Relaxed crystal structures

InSiAsO6 (P312), relaxed in r2SCAN+rVV10:
{"group": "P312", "cell": {"a": 4.739, "c": 4.573}, "sites": [["In", "1a", 0, 0, 0], ["Si", "1d", "1/3", "2/3", 0.5], ["As", "1f", "2/3", "1/3", 0.5], ["O", "6l", 0.3659, 0.9932, 0.2833]]}

InGeAsO6 (P312), relaxed in r2SCAN+rVV10:
{"group": "P312", "cell": {"a": 4.86, "c": 4.578}, "sites": [["In", "1a", 0, 0, 0], ["Ge", "1d", "1/3", "2/3", 0.5], ["As", "1f", "2/3", "1/3", 0.5], ["O", "6l", 0.3689, 0.0075, 0.2775]]}

InAlTeO6 (P312), relaxed in r2SCAN+rVV10:
{"group": "P312", "cell": {"a": 4.988, "c": 4.578}, "sites": [["In", "1a", 0, 0, 0], ["Al", "1d", "1/3", "2/3", 0.5], ["Te", "1f", "2/3", "1/3", 0.5], ["O", "6l", 0.3579, 0.9966, 0.2733]]}

InGeAsO6 (P-31c), relaxed in r2SCAN+rVV10:
{"group": "P-31c", "cell": {"a": 4.861, "c": 9.151}, "sites": [["In", "2b", 0, 0, 0], ["Ge", "2c", "1/3", "2/3", 0.25], ["As", "2d", "2/3", "1/3", 0.25], ["O", "12i", 0.3691, 0.008, 0.1387]]}

TlIn(BO3)2 (R-3), relaxed in r2SCAN+rVV10:
{"group": "R-3", "cell": {"a": 4.902, "c": 15.702}, "sites": [["Tl", "3a", 0, 0, 0], ["In", "3b", 0, 0, 0.5], ["B", "6c", 0, 0, 0.248], ["O", "18f", 0.2742, 0.9876, 0.2481]]}

InSnAsO6 (P-31c), relaxed in r2SCAN+rVV10:
{"group": "P-31c", "cell": {"a": 5.09, "c": 9.015}, "sites": [["In", "2b", 0, 0, 0], ["Sn", "2c", "1/3", "2/3", 0.25], ["As", "2d", "2/3", "1/3", 0.25], ["O", "12i", 0.3727, 0.031, 0.1347]]}

InAlTeO6 (P-31c), relaxed in r2SCAN+rVV10:
{"group": "P-31c", "cell": {"a": 4.99, "c": 9.15}, "sites": [["In", "2b", 0, 0, 0], ["Al", "2c", "1/3", "2/3", 0.25], ["Te", "2d", "2/3", "1/3", 0.25], ["O", "12i", 0.358, 0.9967, 0.1366]]}

InGeAsO6 (P321), relaxed in r2SCAN+rVV10:
{"group": "P321", "cell": {"a": 8.326, "c": 4.599}, "sites": [["In", "3e", 0.3673, 0, 0], ["Ge", "3f", 0.6982, 0, 0.5], ["As", "1a", 0, 0, 0], ["As", "2d", "1/3", "2/3", 0.5085], ["O", "6g", 0.1036, 0.8963, 0.7682], ["O", "6g", 0.4041, 0.53, 0.7225], ["O", "6g", 0.2318, 0.4528, 0.2901]]}

InGeAsO6 (P42nm), relaxed in r2SCAN+rVV10:
{"group": "P4_2nm", "cell": {"a": 4.545, "c": 8.92}, "sites": [["In", "2a", 0, 0, 0], ["Ge", "2a", 0, 0, 0.3318], ["As", "2a", 0, 0, 0.6668], ["O", "4c", 0.3241, 0.3241, 0.0033], ["O", "4c", 0.2978, 0.2978, 0.3137], ["O", "4c", 0.2889, 0.2889, 0.6807]]}
